Relaxed crystal structures

Bi2VO5 (C2/c), relaxed in r2SCAN+U:
{"group": "C2/c", "cell": {"a": 16.653, "b": 15.671, "c": 5.537, "beta": 90.21}, "sites": [["Bi", "4e", 0, 0.0694, 0.25], ["Bi", "4e", 0, 0.4288, 0.25], ["Bi", "8f", 0.1729, 0.4206, 0.7468], ["Bi", "8f", 0.1755, 0.1004, 0.6875], ["V", "4e", 0, 0.7519, 0.25], ["V", "8f", 0.1342, 0.2402, 0.2572], ["O", "4e", 0, 0.6472, 0.25], ["O", "8f", 0.0743, 0.214, 0.0071], ["O", "8f", 0.078, 0.019, 0.5582], ["O", "8f", 0.0803, 0.4984, 0.5112], ["O", "8f", 0.0843, 0.2082, 0.5425], ["O", "8f", 0.1722, 0.3411, 0.2709], ["O", "8f", 0.2041, 0.1506, 0.3231], ["O", "8f", 0.2425, 0.4962, 0.4884]]}
